Relaxed point defects in GaTaN2 (P63/mmc)

Each is one defect in a periodic cell, named by the atoms that it adds and removes. Nearby atoms may have rearranged, and its site needn't be the most stable one. Unless it was free, the lattice is the bulk crystal's, which may come from another functional.

One interstitial H atom (Ga6HN12Ta6), relaxed in r2SCAN with the lattice free:
25
Lattice="-4.4527 -2.5707 0 4.4526 -2.5706 0 -0.0001 0 10.6755" pbc="T T T"
Ga -4.448 -2.568 0.014
Ga -1.48 -2.568 0.001
Ga 1.488 -2.568 0.001
N -1.488 -4.276 1.275
N -2.954 -1.705 1.275
N 0.005 -1.72 1.275
Ta -2.905 -3.458 2.707
Ta 0.005 -3.357 2.707
H -4.448 -2.568 2.708
Ta -1.537 -0.887 2.707
N -1.487 -4.276 4.14
N -2.955 -1.706 4.14
N 0.005 -1.72 4.14
Ga -4.449 -2.568 5.398
Ga -1.48 -2.568 5.414
Ga 1.488 -2.568 5.414
N -2.967 -3.423 6.606
N 0.005 -3.428 6.606
N -1.476 -0.852 6.606
Ta -1.479 -4.282 8.045
Ta -2.964 -1.711 8.045
Ta 0.005 -1.71 8.045
N -2.967 -3.423 9.485
N 0.005 -3.428 9.485
N -1.476 -0.852 9.485
